Relaxed structures from a DFT study of interstitial H near the interface of SiO2 on Si(001) under 1.5% biaxial compression

They can include metastable forms and reference structures, such as a clean host or a free molecule. Learned potentials proposed many of the starting structures, and made any amorphous part.

A periodic cell (H7O69Si133, net moment 1 μB), relaxed in r2SCAN:
209
Lattice="10.7253 0 0 0 10.7253 0 0.5164 0.1638 30.357" pbc="T T T"
O 2.745 8.075 0.109
O 8.156 2.674 0.21
Si 4.355 4.032 0.638
Si 1.598 6.994 0.594
Si 3.859 9.185 0.611
Si 1.268 1.313 0.722
Si 7.124 1.529 0.797
Si 9.265 3.742 0.801
Si 7.312 7.27 0.778
Si 8.98 8.969 0.782
Si 2.753 5.315 1.828
Si 2.786 0.056 1.971
Si 8.184 5.445 1.983
Si 0.082 8.092 1.989
Si 5.465 8.099 1.956
Si 5.585 2.729 2.096
Si 8.161 10.685 2.142
Si 10.73 2.596 2.176
Si 1.448 4.03 3.337
Si 4.125 6.659 3.273
Si 4.146 1.372 3.372
Si 6.877 4.111 3.437
Si 9.552 6.701 3.41
Si 1.43 9.441 3.365
Si 6.709 9.423 3.448
Si 9.464 1.268 3.561
Si 2.788 2.707 4.737
Si 2.792 8.035 4.671
Si 8.133 8.051 4.737
Si 5.428 0.043 4.823
Si 8.148 2.711 4.823
Si 0.146 5.356 4.778
Si 5.453 5.395 4.758
Si 0.136 10.693 4.856
Si 4.13 4.037 6.13
Si 1.484 6.72 6.12
Si 6.808 6.722 6.14
Si 4.092 9.368 6.126
Si 1.469 1.361 6.156
Si 6.795 1.375 6.179
Si 9.527 4.021 6.166
Si 9.471 9.359 6.163
Si 5.458 2.715 7.529
Si 10.847 2.679 7.542
Si 2.802 5.38 7.512
Si 8.151 5.364 7.498
Si 10.838 8.03 7.502
Si 5.46 8.064 7.51
Si 2.778 10.719 7.517
Si 8.146 10.737 7.522
Si 9.489 1.341 8.921
Si 4.119 1.353 8.878
Si 1.472 4.024 8.893
Si 6.824 4.034 8.902
Si 4.14 6.715 8.912
Si 9.504 6.687 8.877
Si 1.431 9.381 8.895
Si 6.793 9.407 8.896
Si 8.146 8.031 10.221
Si 2.809 2.689 10.277
Si 8.146 2.691 10.298
Si 10.843 5.344 10.254
Si 5.494 5.37 10.282
Si 2.781 8.058 10.28
Si 10.832 10.713 10.288
Si 5.453 10.765 10.259
Si 1.474 1.335 11.639
Si 1.463 6.66 11.633
Si 6.847 6.708 11.646
Si 4.114 9.439 11.634
Si 9.459 9.351 11.614
Si 6.761 1.374 11.67
Si 4.167 4.019 11.66
Si 9.52 4.024 11.659
Si 5.49 8.101 12.945
Si 10.872 2.67 13.004
Si 2.845 5.363 13.027
Si 8.183 5.364 13.044
Si 10.772 7.956 12.956
Si 8.075 10.678 12.959
Si 5.463 2.723 13.127
Si 2.794 10.758 13.071
Si 9.436 1.292 14.248
Si 4.207 6.788 14.347
Si 1.389 9.291 14.259
Si 1.527 3.986 14.39
Si 6.765 9.381 14.426
Si 4.121 1.37 14.536
Si 6.857 4.089 14.489
Si 9.502 6.68 14.479
Si 10.713 10.573 15.563
Si 8.214 2.629 15.723
Si 2.761 8.062 15.661
Si 10.92 5.316 15.758
Si 5.679 5.672 15.789
Si 8.137 8.069 15.803
Si 2.993 2.909 15.921
Si 5.472 10.728 15.867
O 1.072 0.818 16.327
Si 9.943 3.588 16.954
Si 4.158 4.551 17.016
Si 1.772 6.474 17.038
Si 7.123 1.121 17.139
Si 3.893 9.486 17.092
Si 9.26 9.6 17.098
Si 0.807 1.97 17.43
O 2.32 2.565 17.45
Si 6.785 7.028 17.404
O 2.984 5.536 17.616
O 8.208 10.73 17.673
H 2.993 10.401 17.847
O 4.926 3.949 18.329
H 9.581 3.946 18.337
O 1.119 7.139 18.385
O 6.612 1.906 18.495
O 9.83 8.87 18.473
Si 5.258 8.384 18.588
O 11.006 1.221 18.779
Si 6.197 3.346 19.085
O 7.47 4.356 19.111
O 9.457 6.285 19.112
Si 10.488 7.541 19.123
Si 7.872 5.927 19.222
O 5.868 9.651 19.489
O 4.682 7.353 19.772
Si 10.695 1.172 20.344
O 5.739 3.196 20.628
O 9.111 1.031 20.734
O 10.873 7.894 20.667
O 7.599 6.27 20.849
Si 5.495 10.242 20.946
O 0.651 10.54 20.927
O 4.598 0.849 20.984
O 0.562 2.507 21.006
O 3.159 2.969 21.321
Si 4.418 7.549 21.351
Si 4.642 2.385 21.48
Si 10.783 9.203 21.592
O 2.935 7.058 21.736
O 4.659 9.098 21.747
O 6.871 10.583 21.715
Si 8.43 0.132 21.896
Si 1.673 3.221 21.917
O 1.411 4.836 21.865
O 9.179 9.393 21.946
Si 6.916 6.032 22.265
O 5.466 6.684 22.272
Si 2.264 5.933 22.677
H 8.289 7.805 22.848
O 5.182 2.556 23.009
O 6.985 4.598 22.963
O 0.846 9.006 22.973
O 8.646 0.835 23.326
O 1.486 2.603 23.396
O 3.455 5.141 23.433
O 7.895 7.056 23.366
O 1.372 6.615 23.841
Si 6.17 3.493 23.878
H 1.943 2.997 24.147
Si 0.783 8.053 24.259
O 7.207 2.561 24.671
O 9.96 7.806 24.658
Si 7.994 1.152 24.763
O 5.337 4.339 24.97
Si 3.873 5.02 24.984
Si 8.559 7.182 25.023
O 6.99 10.662 25.188
O 1.516 8.755 25.474
O 2.741 4.054 25.622
O 8.575 5.722 25.673
O 3.933 6.467 25.677
O 9.208 1.306 25.805
O 7.728 8.232 25.873
O 5.245 8.742 26.046
Si 6.692 9.449 26.223
O 0.732 2.616 26.472
H 2.904 10.612 26.452
Si 4.393 7.559 26.786
Si 2.129 9.425 26.817
Si 9.966 2.167 26.941
Si 2.011 3.476 26.949
O 9.127 3.538 27.167
Si 8.812 5.118 27.203
O 3.102 8.272 27.437
O 3.054 2.507 27.695
O 5.16 4.112 27.722
O 6.858 10.004 27.727
O 10.05 5.956 27.842
O 0.935 9.829 27.814
O 1.631 4.721 27.891
O 5.271 6.779 27.893
O 5.353 1.414 28.003
O 7.464 5.357 28.028
O 10.09 1.211 28.232
Si 4.514 2.749 28.345
Si 5.904 5.385 28.427
Si 6.072 0.201 28.82
Si 0.541 5.469 28.83
Si 10.792 10.634 28.921
O 1.292 6.667 29.592
O 9.71 9.617 29.553
O 4.982 10.011 29.581
H 7.56 7.201 29.695
O 7.103 0.871 29.841
O 10.632 4.403 29.845
O 4.413 3.009 29.93
O 5.711 5.26 30.027
O 0.988 0.378 30.145
H 2.294 2.481 30.14

A periodic cell (H7O69Si133, charge -1), relaxed in r2SCAN:
209
Lattice="10.7253 0 0 0 10.7253 0 0.5164 0.1638 30.357" pbc="T T T"
O 2.761 8.087 0.114
O 8.174 2.693 0.226
Si 4.34 4.062 0.615
Si 1.604 7.01 0.571
Si 3.878 9.205 0.584
Si 1.262 1.341 0.709
Si 8.997 9.002 0.742
Si 7.125 1.551 0.779
Si 9.28 3.763 0.807
Si 7.327 7.291 0.757
Si 2.751 5.335 1.831
Si 2.793 0.075 1.948
Si 5.478 8.111 1.945
Si 8.192 5.47 1.981
Si 0.089 8.114 1.971
Si 5.587 2.758 2.076
Si 8.168 10.704 2.125
Si 10.739 2.613 2.19
Si 1.456 4.048 3.345
Si 4.139 6.67 3.265
Si 4.158 1.388 3.352
Si 6.884 4.126 3.429
Si 9.568 6.719 3.401
Si 6.724 9.435 3.438
Si 1.444 9.456 3.351
Si 9.474 1.272 3.556
Si 2.804 2.716 4.731
Si 2.806 8.049 4.663
Si 8.148 8.063 4.732
Si 5.439 0.06 4.809
Si 8.159 2.72 4.813
Si 0.155 5.375 4.779
Si 5.463 5.409 4.755
Si 0.148 10.701 4.85
Si 1.479 1.372 6.149
Si 4.142 4.048 6.131
Si 1.496 6.737 6.12
Si 6.819 6.736 6.138
Si 4.105 9.385 6.119
Si 6.804 1.388 6.174
Si 9.535 4.034 6.162
Si 9.485 9.369 6.164
Si 0.135 2.689 7.541
Si 5.47 2.721 7.535
Si 2.816 5.392 7.518
Si 8.165 5.375 7.505
Si 10.849 8.037 7.512
Si 5.473 8.076 7.511
Si 2.79 10.732 7.516
Si 8.161 10.749 7.525
Si 4.13 1.361 8.879
Si 9.506 1.35 8.921
Si 1.484 4.031 8.897
Si 6.836 4.043 8.908
Si 4.156 6.726 8.913
Si 9.52 6.692 8.887
Si 1.446 9.392 8.896
Si 6.808 9.416 8.899
Si 8.161 8.037 10.231
Si 2.825 2.697 10.283
Si 8.163 2.697 10.3
Si 10.858 5.347 10.265
Si 5.505 5.381 10.287
Si 2.796 8.067 10.281
Si 10.847 10.723 10.29
Si 5.458 10.771 10.261
Si 1.491 1.341 11.648
Si 1.481 6.671 11.641
Si 9.478 9.357 11.623
Si 6.767 1.382 11.665
Si 4.178 4.034 11.673
Si 9.533 4.028 11.674
Si 6.855 6.717 11.661
Si 4.13 9.44 11.651
Si 8.07 10.674 12.946
Si 10.892 2.67 13.018
Si 2.863 5.38 13.05
Si 10.8 7.964 12.97
Si 5.494 8.094 12.974
Si 5.48 2.731 13.128
Si 8.194 5.372 13.058
Si 2.81 10.759 13.084
Si 9.435 1.283 14.219
Si 1.432 9.277 14.288
Si 1.547 3.995 14.402
Si 4.223 6.784 14.398
Si 6.786 9.376 14.431
Si 4.148 1.371 14.531
Si 6.863 4.098 14.501
Si 9.516 6.694 14.479
Si 10.729 10.584 15.537
Si 8.246 2.631 15.701
Si 2.807 8.085 15.737
Si 10.929 5.327 15.763
Si 5.703 5.67 15.848
Si 8.157 8.071 15.823
Si 3.034 2.915 15.924
Si 5.494 10.727 15.866
O 1.076 0.937 16.154
Si 9.946 3.605 16.968
Si 7.145 1.139 17.123
Si 4.18 4.538 17.084
Si 1.762 6.484 17.082
Si 9.299 9.614 17.109
Si 3.966 9.513 17.173
Si 0.824 1.97 17.383
O 2.342 2.552 17.424
Si 6.818 7.033 17.449
O 2.95 5.495 17.591
O 8.232 10.746 17.627
H 3.012 10.475 17.787
H 9.503 3.962 18.324
O 6.62 1.957 18.415
O 4.908 3.941 18.398
O 1.085 7.1 18.421
O 9.85 8.845 18.44
O 11.021 1.082 18.621
Si 5.292 8.356 18.696
O 9.422 6.277 19.137
Si 6.174 3.31 19.175
O 7.413 4.367 19.21
Si 10.457 7.528 19.179
Si 7.836 5.935 19.356
O 4.614 7.134 19.571
O 5.962 9.431 19.703
Si 10.835 1.166 20.231
O 9.299 1.303 20.688
O 0.901 2.487 20.663
O 5.709 2.991 20.657
O 10.815 7.923 20.696
O 0.723 10.523 20.835
O 7.57 6.345 20.917
Si 4.214 7.405 21.145
O 6.918 0.387 21.197
O 4.506 0.644 21.302
Si 5.531 10.044 21.251
O 2.788 6.69 21.432
O 4.138 8.972 21.359
O 3.278 2.945 21.548
Si 4.701 2.189 21.638
Si 10.702 9.287 21.565
Si 8.404 0.372 21.693
O 9.129 9.63 21.719
Si 1.723 3.041 21.928
O 1.305 4.601 22.121
O 5.315 6.681 22.11
Si 6.807 6.146 22.343
H 6.093 9.4 22.475
Si 2.234 5.807 22.646
O 6.859 4.588 22.818
O 0.683 9.074 22.995
O 5.29 2.441 23.135
O 8.571 0.936 23.216
O 1.306 2.147 23.215
O 3.489 5.149 23.422
O 7.484 6.97 23.577
O 1.45 6.676 23.753
Si 6.222 3.528 23.868
H 1.327 2.516 24.1
Si 0.644 7.996 24.181
O 9.861 7.549 24.459
Si 8.023 1.235 24.683
O 7.323 2.693 24.71
Si 8.388 7.148 24.898
O 5.38 4.359 24.983
Si 3.929 5.052 24.951
O 7.029 10.769 25.2
O 1.253 8.633 25.523
O 4.006 6.511 25.63
O 9.28 1.343 25.713
O 2.794 4.132 25.651
O 8.466 5.755 25.751
O 7.848 8.323 25.884
O 5.322 8.797 26.033
Si 6.781 9.502 26.174
H 2.759 10.559 26.175
O 0.76 2.662 26.383
Si 4.447 7.612 26.717
Si 2.057 9.382 26.696
Si 9.992 2.203 26.863
Si 2.027 3.519 26.909
O 9.17 3.565 27.18
Si 8.779 5.141 27.209
O 3.127 8.321 27.329
O 3.026 2.53 27.71
O 5.127 4.148 27.741
O 6.895 10.052 27.71
O 1.018 9.853 27.848
O 1.602 4.723 27.894
O 10.007 5.972 27.906
O 5.29 6.824 27.872
O 5.339 1.444 28.018
O 7.464 5.304 28.131
O 10.143 1.241 28.166
Si 4.491 2.776 28.335
Si 5.888 5.423 28.415
Si 6.091 0.224 28.781
Si 0.529 5.482 28.822
Si 10.819 10.671 28.876
O 9.727 9.659 29.529
O 1.302 6.681 29.587
O 5.018 10.026 29.576
H 7.569 7.206 29.682
O 7.103 0.895 29.838
O 4.404 3.025 29.937
O 10.686 4.428 29.9
O 5.65 5.325 30.028
H 2.293 2.519 30.144
O 0.951 0.423 30.16

A periodic cell (H7O69Si133, charge +1), relaxed in HSE06:
209
Lattice="10.7253 0 0 0 10.7253 0 0.5164 0.1638 30.357" pbc="T T T"
O 2.793 8.081 0.145
O 8.202 2.69 0.251
Si 4.368 4.057 0.636
Si 1.645 7.002 0.613
Si 3.903 9.196 0.63
Si 1.289 1.308 0.742
Si 7.16 1.544 0.804
Si 9.317 3.752 0.826
Si 7.35 7.275 0.807
Si 9.016 8.978 0.79
Si 2.797 5.338 1.863
Si 2.813 0.054 1.989
Si 8.226 5.454 2.006
Si 0.114 8.097 2.001
Si 5.506 8.107 1.981
Si 5.605 2.738 2.087
Si 0.058 2.612 2.204
Si 8.197 10.698 2.15
Si 4.17 6.671 3.297
Si 4.179 1.378 3.375
Si 1.491 4.048 3.364
Si 6.902 4.114 3.437
Si 9.592 6.707 3.425
Si 1.461 9.443 3.381
Si 6.749 9.436 3.462
Si 9.508 1.272 3.567
Si 2.83 2.713 4.747
Si 2.827 8.043 4.683
Si 8.172 8.058 4.744
Si 5.461 0.057 4.827
Si 8.182 2.714 4.816
Si 0.184 5.369 4.793
Si 5.492 5.402 4.768
Si 0.169 10.699 4.866
Si 4.166 4.048 6.139
Si 1.518 6.732 6.133
Si 6.843 6.733 6.147
Si 4.124 9.383 6.128
Si 1.501 1.371 6.16
Si 6.828 1.387 6.18
Si 9.554 4.03 6.164
Si 9.503 9.368 6.172
Si 0.151 2.687 7.542
Si 5.494 2.722 7.535
Si 2.838 5.391 7.521
Si 8.189 5.372 7.505
Si 0.144 8.037 7.512
Si 5.49 8.074 7.512
Si 2.811 10.73 7.52
Si 8.179 10.748 7.526
Si 4.151 1.363 8.874
Si 9.52 1.352 8.918
Si 1.5 4.034 8.889
Si 6.856 4.044 8.903
Si 4.171 6.729 8.911
Si 9.538 6.694 8.881
Si 1.462 9.392 8.892
Si 6.821 9.419 8.892
Si 8.174 8.04 10.212
Si 2.839 2.698 10.265
Si 8.177 2.697 10.295
Si 5.523 5.383 10.273
Si 10.876 5.352 10.254
Si 2.809 8.069 10.276
Si 10.861 10.724 10.277
Si 5.478 10.777 10.255
Si 1.503 1.345 11.625
Si 4.191 4.035 11.646
Si 1.491 6.675 11.633
Si 6.871 6.723 11.639
Si 9.484 9.363 11.6
Si 4.139 9.453 11.632
Si 6.783 1.385 11.664
Si 9.548 4.034 11.654
Si 10.797 7.974 12.945
Si 5.508 8.105 12.937
Si 8.098 10.68 12.94
Si 10.904 2.674 12.989
Si 2.877 5.373 13.022
Si 8.207 5.378 13.028
Si 5.481 2.738 13.108
Si 2.818 10.772 13.061
Si 9.463 1.297 14.213
Si 1.414 9.308 14.25
Si 4.231 6.796 14.345
Si 1.556 3.99 14.371
Si 6.79 9.382 14.402
Si 4.14 1.39 14.513
Si 6.873 4.105 14.461
Si 9.521 6.696 14.453
Si 10.733 10.594 15.543
Si 8.246 2.643 15.67
Si 10.941 5.323 15.715
Si 2.776 8.069 15.655
Si 5.699 5.67 15.794
Si 8.151 8.067 15.797
Si 5.5 10.745 15.823
Si 3.007 2.915 15.919
O 1.066 0.867 16.295
Si 9.943 3.621 16.925
Si 4.175 4.553 17.027
Si 1.768 6.476 17.026
Si 7.151 1.146 17.084
Si 3.923 9.514 17.051
Si 9.279 9.608 17.076
Si 0.806 1.998 17.42
O 2.322 2.583 17.435
Si 6.818 7.016 17.423
O 2.988 5.543 17.582
O 8.222 10.746 17.611
H 3.029 10.436 17.8
O 4.946 3.989 18.35
H 9.517 4.027 18.274
O 6.64 1.956 18.411
O 1.078 7.099 18.363
O 9.841 8.866 18.433
Si 5.28 8.407 18.539
O 11.006 1.237 18.751
Si 6.201 3.34 19.1
Si 10.489 7.566 19.144
O 7.45 4.376 19.214
O 9.432 6.331 19.225
Si 7.855 5.948 19.324
O 5.88 9.638 19.475
O 4.634 7.37 19.693
Si 10.724 1.225 20.327
O 5.714 3.035 20.6
O 10.96 7.985 20.637
O 9.148 1.146 20.731
O 0.604 2.586 20.919
O 7.514 6.328 20.919
Si 5.555 10.211 20.948
O 0.71 10.623 20.938
O 4.521 0.719 21.021
Si 4.389 7.539 21.256
O 3.179 2.942 21.351
Si 4.624 2.265 21.487
Si 10.808 9.28 21.582
O 6.906 10.702 21.642
O 2.918 7.093 21.706
O 4.864 8.975 21.776
O 9.221 9.499 21.827
Si 8.471 0.203 21.866
Si 1.687 3.215 21.908
O 1.463 4.837 21.9
O 5.312 6.41 22.167
Si 6.962 5.982 22.378
Si 2.227 5.998 22.677
O 6.903 4.442 22.828
H 4.631 5.858 22.75
O 5.162 2.428 23.012
O 0.828 9.037 22.987
O 8.67 0.856 23.321
O 1.437 2.571 23.359
O 3.542 5.304 23.417
O 7.506 6.866 23.598
Si 6.159 3.39 23.839
O 1.374 6.654 23.848
H 1.829 2.943 24.151
Si 0.626 8.043 24.235
O 9.808 7.687 24.407
O 7.195 2.518 24.678
Si 8.03 1.137 24.768
O 5.313 4.275 24.899
Si 8.418 7.118 24.939
Si 3.902 5.026 25.01
O 7.056 10.638 25.203
O 2.701 4.115 25.565
O 1.223 8.669 25.564
O 8.616 5.721 25.732
O 4.035 6.459 25.687
O 9.236 1.345 25.808
O 7.788 8.217 25.933
O 5.294 8.755 26.072
Si 6.761 9.431 26.244
H 2.79 10.531 26.225
O 0.748 2.642 26.466
Si 4.43 7.584 26.793
Si 2.049 9.385 26.759
Si 2.019 3.51 26.924
Si 9.984 2.192 26.954
O 9.161 3.559 27.228
Si 8.84 5.146 27.239
O 3.084 8.268 27.344
O 3.104 2.561 27.628
O 5.204 4.147 27.723
O 6.88 10.031 27.74
O 1.653 4.737 27.886
O 10.069 5.963 27.922
O 5.269 6.808 27.934
O 1.017 9.868 27.888
O 5.367 1.444 28.048
O 7.491 5.388 28.075
O 10.129 1.218 28.231
Si 4.536 2.791 28.337
Si 5.932 5.419 28.445
Si 6.104 0.224 28.831
Si 0.582 5.471 28.857
Si 10.811 10.65 28.946
O 1.358 6.654 29.621
O 9.732 9.616 29.564
O 5.032 10.033 29.618
H 7.597 7.2 29.729
O 7.139 0.894 29.852
O 4.381 3.074 29.916
O 10.72 4.402 29.899
O 5.729 5.284 30.044
H 2.337 2.426 30.125
O 0.936 0.392 30.224

A periodic cell (H7O69Si133, net moment 1 μB), relaxed in HSE06:
209
Lattice="10.7253 0 0 0 10.7253 0 0.5164 0.1638 30.357" pbc="T T T"
O 2.785 8.058 0.175
O 8.188 2.669 0.269
Si 4.369 4.031 0.632
Si 1.637 6.976 0.633
Si 3.896 9.174 0.648
Si 1.276 1.291 0.733
Si 7.148 1.52 0.817
Si 9.302 3.729 0.845
Si 7.343 7.258 0.815
Si 9.012 8.962 0.8
Si 2.792 5.307 1.869
Si 2.796 0.038 1.992
Si 8.212 5.436 2.018
Si 0.106 8.078 2.015
Si 5.498 8.084 1.995
Si 5.597 2.721 2.099
Si 0.04 2.577 2.213
Si 8.188 10.676 2.164
Si 4.159 6.646 3.305
Si 4.164 1.362 3.379
Si 1.478 4.021 3.364
Si 6.89 4.097 3.449
Si 9.579 6.69 3.435
Si 1.45 9.427 3.39
Si 6.738 9.416 3.473
Si 9.493 1.25 3.584
Si 2.817 8.024 4.688
Si 5.447 0.041 4.832
Si 2.817 2.695 4.753
Si 8.17 2.697 4.828
Si 0.173 5.348 4.796
Si 5.48 5.385 4.78
Si 8.16 8.041 4.755
Si 0.159 10.679 4.878
Si 4.151 4.031 6.146
Si 1.505 6.715 6.135
Si 4.111 9.367 6.133
Si 1.489 1.355 6.168
Si 6.812 1.372 6.186
Si 9.543 4.014 6.171
Si 6.83 6.717 6.156
Si 9.491 9.351 6.181
Si 0.139 2.673 7.549
Si 5.48 2.707 7.541
Si 2.825 5.376 7.526
Si 8.178 5.357 7.512
Si 0.133 8.02 7.517
Si 5.477 8.06 7.518
Si 2.8 10.714 7.526
Si 8.165 10.734 7.531
Si 4.137 1.35 8.879
Si 9.506 1.339 8.923
Si 1.486 4.022 8.895
Si 6.842 4.031 8.907
Si 4.158 6.716 8.916
Si 9.526 6.681 8.887
Si 1.448 9.379 8.896
Si 6.807 9.407 8.898
Si 8.161 8.03 10.215
Si 2.825 2.687 10.269
Si 8.162 2.686 10.299
Si 10.863 5.341 10.259
Si 5.511 5.371 10.278
Si 2.795 8.058 10.279
Si 10.847 10.712 10.281
Si 5.466 10.768 10.259
Si 1.487 1.337 11.628
Si 4.178 4.024 11.649
Si 1.477 6.666 11.637
Si 6.858 6.713 11.641
Si 4.125 9.443 11.632
Si 9.469 9.354 11.604
Si 6.77 1.376 11.67
Si 9.532 4.025 11.656
Si 10.781 7.965 12.947
Si 5.497 8.1 12.936
Si 8.084 10.672 12.945
Si 10.887 2.668 12.99
Si 2.866 5.365 13.022
Si 8.193 5.369 13.033
Si 5.468 2.73 13.114
Si 2.805 10.763 13.06
Si 9.446 1.295 14.217
Si 1.4 9.301 14.246
Si 4.225 6.787 14.34
Si 1.537 3.988 14.367
Si 6.774 9.376 14.405
Si 4.126 1.378 14.514
Si 6.857 4.103 14.467
Si 9.502 6.694 14.456
Si 10.719 10.587 15.541
Si 2.77 8.064 15.641
Si 8.225 2.638 15.676
Si 10.926 5.322 15.715
Si 5.696 5.681 15.798
Si 8.124 8.056 15.8
Si 5.478 10.73 15.831
Si 2.99 2.91 15.908
O 1.054 0.851 16.299
Si 9.935 3.613 16.916
Si 4.164 4.548 17.006
Si 1.762 6.478 17.017
Si 7.128 1.137 17.092
Si 3.908 9.491 17.059
Si 9.262 9.6 17.064
Si 0.792 1.991 17.418
O 2.308 2.578 17.419
Si 6.805 7.018 17.444
O 2.975 5.533 17.559
O 8.211 10.742 17.595
H 2.994 10.426 17.765
O 4.939 3.962 18.305
H 9.532 4.01 18.271
O 1.091 7.129 18.342
O 6.621 1.941 18.415
O 9.838 8.865 18.407
Si 5.256 8.398 18.573
O 10.969 1.259 18.749
Si 6.2 3.348 19.082
O 7.462 4.366 19.118
O 9.45 6.315 19.133
Si 10.487 7.563 19.124
Si 7.878 5.927 19.328
O 5.856 9.682 19.428
O 4.659 7.373 19.719
Si 10.693 1.249 20.335
O 5.716 3.112 20.586
O 10.926 7.987 20.616
O 9.117 1.177 20.739
O 4.503 0.816 20.922
O 0.583 2.605 20.916
O 7.619 6.245 20.913
Si 5.488 10.268 20.897
O 0.666 10.628 20.909
O 3.151 3.001 21.282
Si 4.446 7.535 21.322
Si 4.599 2.342 21.449
Si 10.759 9.287 21.554
O 6.853 10.737 21.596
O 2.942 7.108 21.702
O 4.72 9.086 21.694
Si 8.417 0.207 21.843
O 1.423 4.906 21.803
O 9.165 9.503 21.762
Si 1.672 3.296 21.867
O 5.444 6.617 22.189
Si 6.934 6.03 22.369
Si 2.253 5.999 22.645
O 6.884 4.477 22.827
O 5.124 2.464 22.977
O 0.756 9.075 22.967
O 8.618 0.804 23.322
O 1.444 2.675 23.336
O 3.407 5.174 23.418
O 7.675 6.836 23.564
H 6.097 8.934 23.671
Si 6.123 3.433 23.808
O 1.354 6.684 23.787
H 1.88 3.06 24.099
Si 0.665 8.074 24.22
O 7.152 2.518 24.636
O 9.872 7.757 24.585
Si 7.99 1.149 24.76
O 5.288 4.27 24.912
Si 3.871 5.024 24.947
Si 8.461 7.115 24.949
O 7.041 10.662 25.279
O 1.381 8.752 25.473
O 2.721 4.104 25.628
O 4.011 6.46 25.648
O 9.219 1.385 25.776
O 8.644 5.718 25.759
O 7.744 8.183 25.933
O 5.261 8.763 26.135
Si 6.747 9.408 26.261
H 2.869 10.558 26.395
O 0.751 2.622 26.497
Si 4.404 7.544 26.78
Si 2.089 9.378 26.776
Si 9.976 2.184 26.944
Si 2.03 3.488 26.947
O 9.167 3.551 27.265
Si 8.844 5.138 27.256
O 3.065 8.217 27.377
O 3.093 2.523 27.676
O 5.232 4.084 27.744
O 6.894 9.977 27.779
O 1.653 4.697 27.938
O 5.242 6.751 27.918
O 0.974 9.803 27.862
O 10.066 5.949 27.966
O 5.364 1.392 28.062
O 7.494 5.377 28.097
O 10.099 1.177 28.206
Si 4.54 2.745 28.347
Si 5.928 5.383 28.437
Si 6.107 0.18 28.843
Si 0.58 5.444 28.882
Si 10.802 10.622 28.917
O 9.731 9.607 29.584
O 5.03 10.002 29.643
O 1.348 6.631 29.651
H 7.586 7.183 29.74
O 7.127 0.862 29.877
O 4.4 3.026 29.935
O 10.719 4.385 29.939
O 5.717 5.264 30.046
O 0.959 0.388 30.171
H 2.338 2.449 30.167
